Relaxed structures from a DFT study of MoO(HCl)(NH)Cl2 adsorbed on Mo/N-terminated β-Mo2N(001)

They can include metastable forms and reference structures, such as a clean host or a free molecule. Learned potentials proposed many of the starting structures, and made any amorphous part.

A slab (Cl3H2Mo73N37O), relaxed in rev-vdW-DF2 with the first 72 atoms held:
116
Lattice="12.0037 0 0 -3.0009 9.0027 0 0 0 27.5" pbc="T T F"
Mo 1.511 1.5 6
Mo 7.512 1.5 6
Mo -1.49 4.501 6
Mo 4.511 4.501 6
Mo 1.51 7.502 6
Mo 7.512 7.502 6
N 0.01 0 6.094
N 6.012 0 6.094
N 3.011 3.001 6.094
N 9.013 3.001 6.094
N 0.01 6.002 6.094
N 6.012 6.002 6.094
Mo 4.511 1.5 6.189
Mo 10.513 1.5 6.189
Mo 1.511 4.501 6.189
Mo 7.512 4.501 6.189
Mo -1.49 7.502 6.189
Mo 4.511 7.502 6.189
Mo 3.011 0 7.997
Mo 9.013 0 7.997
Mo 0.01 3.001 7.997
Mo 6.012 3.001 7.997
Mo 3.011 6.002 7.997
Mo 9.013 6.002 7.997
N 1.511 1.5 8.091
N 7.512 1.5 8.091
N -1.49 4.501 8.091
N 4.511 4.501 8.091
N 1.51 7.502 8.091
N 7.512 7.502 8.091
Mo 0.01 0 8.185
Mo 6.012 0 8.185
Mo 3.011 3.001 8.185
Mo 9.013 3.001 8.185
Mo 0.01 6.002 8.185
Mo 6.012 6.002 8.185
Mo 4.511 1.5 9.993
Mo 10.513 1.5 9.993
Mo 1.511 4.501 9.993
Mo 7.512 4.501 9.993
Mo -1.49 7.502 9.993
Mo 4.511 7.502 9.993
N 3.011 0 10.088
N 9.013 0 10.088
N 0.01 3.001 10.088
N 6.012 3.001 10.088
N 3.011 6.002 10.088
N 9.013 6.002 10.088
Mo 1.511 1.5 10.182
Mo 7.512 1.5 10.182
Mo -1.49 4.501 10.182
Mo 4.511 4.501 10.182
Mo 1.51 7.502 10.182
Mo 7.512 7.502 10.182
Mo 0.01 0 11.99
Mo 6.012 0 11.99
Mo 3.011 3.001 11.99
Mo 9.013 3.001 11.99
Mo 0.01 6.002 11.99
Mo 6.012 6.002 11.99
N 4.511 1.5 12.084
N 10.513 1.5 12.084
N 1.511 4.501 12.084
N 7.512 4.501 12.084
N -1.49 7.502 12.084
N 4.511 7.502 12.084
Mo 3.011 0 12.178
Mo 9.013 0 12.178
Mo 0.01 3.001 12.178
Mo 6.012 3.001 12.178
Mo 3.011 6.002 12.178
Mo 9.013 6.002 12.178
N 6.006 0.009 14.04
N 2.996 3.013 14.046
N 6.011 6.003 14.03
Mo 7.5 1.483 14.133
N 9.025 2.992 14.05
Mo 4.522 4.524 14.131
N 0.011 6.004 14.054
Mo 1.532 7.515 14.135
Mo 7.498 7.487 14.135
N -2.988 9.001 14.051
Mo 1.507 1.501 14.159
Mo -1.483 4.497 14.161
Mo 4.506 1.52 14.255
Mo 10.54 1.522 14.253
Mo 1.48 4.484 14.252
Mo 7.502 4.485 14.258
Mo -1.487 7.506 14.26
Mo 4.518 7.502 14.255
Mo 0.054 0.022 16.045
Mo -0.001 2.997 15.966
Mo 2.997 2.974 16.035
Mo 6.012 3.004 15.963
Mo 9.009 3.049 16.039
Mo -0.04 5.994 16.048
Mo 9.018 6.01 15.969
Mo -0.003 8.999 15.971
Mo 3.02 6.031 16.077
Mo 3.052 8.968 16.128
Mo 5.992 8.972 16.075
N 7.517 1.556 16.233
N 4.5 4.45 16.236
Mo 5.947 6.044 16.18
N 1.444 7.515 16.222
N 7.577 7.504 16.242
N 1.503 1.52 16.355
N -1.489 4.493 16.358
O 8.894 0.034 18.146
N 5.894 6.111 18.178
Mo 4.603 7.471 18.171
Cl 5.785 0.231 18.532
Cl 2.78 5.853 18.503
H 6.62 8.986 18.794
H 6.311 5.653 18.996
Cl 4.936 7.528 20.546

A slab (Cl3H2Mo73N37O), relaxed in rev-vdW-DF2 with the first 72 atoms held:
116
Lattice="12.0037 0 0 -3.0009 9.0027 0 0 0 27.5" pbc="T T F"
Mo 1.511 1.5 6
Mo 7.512 1.5 6
Mo -1.49 4.501 6
Mo 4.511 4.501 6
Mo 1.51 7.502 6
Mo 7.512 7.502 6
N 0.01 0 6.094
N 6.012 0 6.094
N 3.011 3.001 6.094
N 9.013 3.001 6.094
N 0.01 6.002 6.094
N 6.012 6.002 6.094
Mo 4.511 1.5 6.189
Mo 10.513 1.5 6.189
Mo 1.511 4.501 6.189
Mo 7.512 4.501 6.189
Mo -1.49 7.502 6.189
Mo 4.511 7.502 6.189
Mo 3.011 0 7.997
Mo 9.013 0 7.997
Mo 0.01 3.001 7.997
Mo 6.012 3.001 7.997
Mo 3.011 6.002 7.997
Mo 9.013 6.002 7.997
N 1.511 1.5 8.091
N 7.512 1.5 8.091
N -1.49 4.501 8.091
N 4.511 4.501 8.091
N 1.51 7.502 8.091
N 7.512 7.502 8.091
Mo 0.01 0 8.185
Mo 6.012 0 8.185
Mo 3.011 3.001 8.185
Mo 9.013 3.001 8.185
Mo 0.01 6.002 8.185
Mo 6.012 6.002 8.185
Mo 4.511 1.5 9.993
Mo 10.513 1.5 9.993
Mo 1.511 4.501 9.993
Mo 7.512 4.501 9.993
Mo -1.49 7.502 9.993
Mo 4.511 7.502 9.993
N 3.011 0 10.088
N 9.013 0 10.088
N 0.01 3.001 10.088
N 6.012 3.001 10.088
N 3.011 6.002 10.088
N 9.013 6.002 10.088
Mo 1.511 1.5 10.182
Mo 7.512 1.5 10.182
Mo -1.49 4.501 10.182
Mo 4.511 4.501 10.182
Mo 1.51 7.502 10.182
Mo 7.512 7.502 10.182
Mo 0.01 0 11.99
Mo 6.012 0 11.99
Mo 3.011 3.001 11.99
Mo 9.013 3.001 11.99
Mo 0.01 6.002 11.99
Mo 6.012 6.002 11.99
N 4.511 1.5 12.084
N 10.513 1.5 12.084
N 1.511 4.501 12.084
N 7.512 4.501 12.084
N -1.49 7.502 12.084
N 4.511 7.502 12.084
Mo 3.011 0 12.178
Mo 9.013 0 12.178
Mo 0.01 3.001 12.178
Mo 6.012 3.001 12.178
Mo 3.011 6.002 12.178
Mo 9.013 6.002 12.178
N -0.005 0.013 14.046
N 3.014 3.002 14.036
N 0.004 6.014 14.045
N 6.02 6.001 14.047
N 3.025 8.994 14.047
Mo 1.511 1.527 14.13
N 9.016 3.004 14.056
Mo 4.513 4.482 14.102
Mo 1.487 7.501 14.112
Mo 7.521 1.495 14.159
Mo -1.464 4.512 14.15
Mo 1.512 4.487 14.25
Mo 4.546 7.528 14.248
Mo 7.509 7.502 14.159
Mo 4.5 1.484 14.256
Mo 10.488 1.486 14.255
Mo 7.514 4.5 14.26
Mo -1.496 7.522 14.253
Mo 3.009 0.004 15.96
Mo 6.019 0.042 16.035
Mo 6.025 3.001 15.964
Mo 8.967 2.99 16.049
Mo 6.046 6.021 16.043
Mo 8.997 5.994 15.972
Mo 6.003 8.994 15.968
Mo 9 8.97 16.035
Mo 0.025 3.025 16.083
Mo 0.059 5.946 16.123
Mo 2.987 5.985 16.104
N 1.5 1.45 16.235
Mo 2.939 3.051 16.187
N 4.59 4.472 16.21
N 10.448 4.511 16.244
N 1.498 7.567 16.216
N 7.523 1.484 16.362
N 7.505 7.514 16.357
O 2.891 3.076 18.143
Mo 1.675 4.52 18.087
N 2.933 5.933 18.094
Cl -0.161 2.837 18.529
Cl -0.185 6.185 18.589
H 3.449 6.418 18.834
Cl 1.95 4.549 20.861
H 0.945 5.361 20.979

A slab (Cl3H2Mo73N37O), relaxed in rev-vdW-DF2 with the first 72 atoms held:
116
Lattice="12.0037 0 0 -3.0009 9.0027 0 0 0 27.5" pbc="T T F"
Mo 1.511 1.5 6
Mo 7.512 1.5 6
Mo -1.49 4.501 6
Mo 4.511 4.501 6
Mo 1.51 7.502 6
Mo 7.512 7.502 6
N 0.01 0 6.094
N 6.012 0 6.094
N 3.011 3.001 6.094
N 9.013 3.001 6.094
N 0.01 6.002 6.094
N 6.012 6.002 6.094
Mo 4.511 1.5 6.189
Mo 10.513 1.5 6.189
Mo 1.511 4.501 6.189
Mo 7.512 4.501 6.189
Mo -1.49 7.502 6.189
Mo 4.511 7.502 6.189
Mo 3.011 0 7.997
Mo 9.013 0 7.997
Mo 0.01 3.001 7.997
Mo 6.012 3.001 7.997
Mo 3.011 6.002 7.997
Mo 9.013 6.002 7.997
N 1.511 1.5 8.091
N 7.512 1.5 8.091
N -1.49 4.501 8.091
N 4.511 4.501 8.091
N 1.51 7.502 8.091
N 7.512 7.502 8.091
Mo 0.01 0 8.185
Mo 6.012 0 8.185
Mo 3.011 3.001 8.185
Mo 9.013 3.001 8.185
Mo 0.01 6.002 8.185
Mo 6.012 6.002 8.185
Mo 4.511 1.5 9.993
Mo 10.513 1.5 9.993
Mo 1.511 4.501 9.993
Mo 7.512 4.501 9.993
Mo -1.49 7.502 9.993
Mo 4.511 7.502 9.993
N 3.011 0 10.088
N 9.013 0 10.088
N 0.01 3.001 10.088
N 6.012 3.001 10.088
N 3.011 6.002 10.088
N 9.013 6.002 10.088
Mo 1.511 1.5 10.182
Mo 7.512 1.5 10.182
Mo -1.49 4.501 10.182
Mo 4.511 4.501 10.182
Mo 1.51 7.502 10.182
Mo 7.512 7.502 10.182
Mo 0.01 0 11.99
Mo 6.012 0 11.99
Mo 3.011 3.001 11.99
Mo 9.013 3.001 11.99
Mo 0.01 6.002 11.99
Mo 6.012 6.002 11.99
N 4.511 1.5 12.084
N 10.513 1.5 12.084
N 1.511 4.501 12.084
N 7.512 4.501 12.084
N -1.49 7.502 12.084
N 4.511 7.502 12.084
Mo 3.011 0 12.178
Mo 9.013 0 12.178
Mo 0.01 3.001 12.178
Mo 6.012 3.001 12.178
Mo 3.011 6.002 12.178
Mo 9.013 6.002 12.178
N 0.002 0.004 14.042
N 6.016 0.001 14.048
N 8.995 3.009 14.043
N 0.009 6 14.038
N 3.021 2.986 14.053
Mo -1.481 4.509 14.102
N 6.008 6.002 14.052
Mo 1.494 7.499 14.114
Mo 7.519 7.519 14.123
Mo 1.507 1.469 14.155
Mo 7.505 1.501 14.159
Mo 4.516 4.499 14.16
Mo -1.481 7.499 14.249
Mo 4.535 1.52 14.254
Mo 10.514 1.52 14.251
Mo 1.504 4.482 14.253
Mo 7.48 4.482 14.252
Mo 4.519 7.513 14.26
Mo 6.049 0.021 16.043
Mo 9.001 0 15.97
Mo 0.012 3.006 15.96
Mo 3.012 3.046 16.041
Mo 6.011 3.008 15.966
Mo 8.998 2.97 16.033
Mo 3.018 6.008 15.963
Mo 5.963 5.99 16.046
Mo 9.034 6.048 16.106
Mo -2.931 8.973 16.119
Mo -0.006 8.975 16.09
N 10.508 4.437 16.219
Mo -0.042 6.053 16.188
N 1.575 7.499 16.209
N 7.439 7.524 16.222
N 1.52 1.555 16.253
N 7.5 1.52 16.357
N 4.514 4.494 16.361
O 9.065 6.117 18.092
Mo -1.534 7.328 18.099
N -0.075 6.092 18.16
Cl 3.17 0.177 18.565
Cl 11.824 0.192 18.56
H 0.356 5.604 18.951
Cl -1.504 7.093 20.9
H -0.696 8.107 20.969
